Relaxed point defects in ZnTi2Fe3 (P-3m1)

Each is one defect in a periodic cell, named by the atoms that it adds and removes. Nearby atoms may have rearranged, and its site needn't be the most stable one. Unless it was free, the lattice is the bulk crystal's, which may come from another functional.

One interstitial H atom (Fe24HTi16Zn8, net moment 32.3 μB), relaxed in r2SCAN with the lattice free:
49
Lattice="4.2311 -7.3286 0 -0.0169 -0.0097 10.3864 -0.0184 -14.6677 -10.3726" pbc="T T T"
H 1.188 -13.984 -8.402
Fe 2.113 -18.335 -7.784
Ti 4.218 -17.121 -6.847
Ti 2.129 -13.441 -6.818
Fe 2.103 -15.902 -6.11
Fe -0.016 -12.232 -6.11
Zn -0.017 -14.68 -5.178
Fe 2.108 -13.453 -4.268
Fe -0.009 -9.789 -4.257
Ti 2.1 -15.903 -3.53
Ti -0.018 -12.235 -3.53
Fe 2.092 -18.348 -2.581
Fe 2.113 -11.001 -2.6
Fe 0.003 -7.347 -2.6
Ti 2.107 -13.453 -1.687
Ti -0.017 -9.794 -1.651
Ti 2.124 -6.113 -1.658
Ti 0.01 -2.451 -1.658
Fe 2.096 -15.896 -0.922
Fe -0.014 -12.242 -0.922
Fe 2.106 -8.568 -0.95
Fe -0.006 -4.902 -0.931
Zn 2.102 -10.991 -0.005
Zn 0.006 -7.36 -0.005
Zn 2.119 -3.675 -0.001
Fe 2.182 -13.41 0.821
Fe 4.189 -17.137 0.947
Fe 2.124 -6.124 0.936
Fe 0.001 -2.446 0.936
Ti 2.083 -15.882 1.668
Ti -0.008 -12.26 1.668
Ti 2.08 -8.583 1.651
Ti -0.001 -4.899 1.654
Fe 2.1 -11.01 2.599
Fe -0.011 -7.353 2.599
Fe 4.1 -7.417 2.634
Ti 2.094 -6.114 3.538
Ti -0.005 -2.477 3.538
Fe 2.104 -8.569 4.255
Fe -0.017 -4.909 4.266
Zn 2.095 -11.014 5.195
Zn -0.018 -7.355 5.195
Zn 2.11 -3.68 5.192
Fe 2.106 -6.126 6.13
Fe -0.01 -2.461 6.13
Ti -0.015 -4.907 6.85
Ti 2.098 -8.573 6.85
Fe -0.011 -0.019 7.773
Zn 4.203 -7.358 10.35
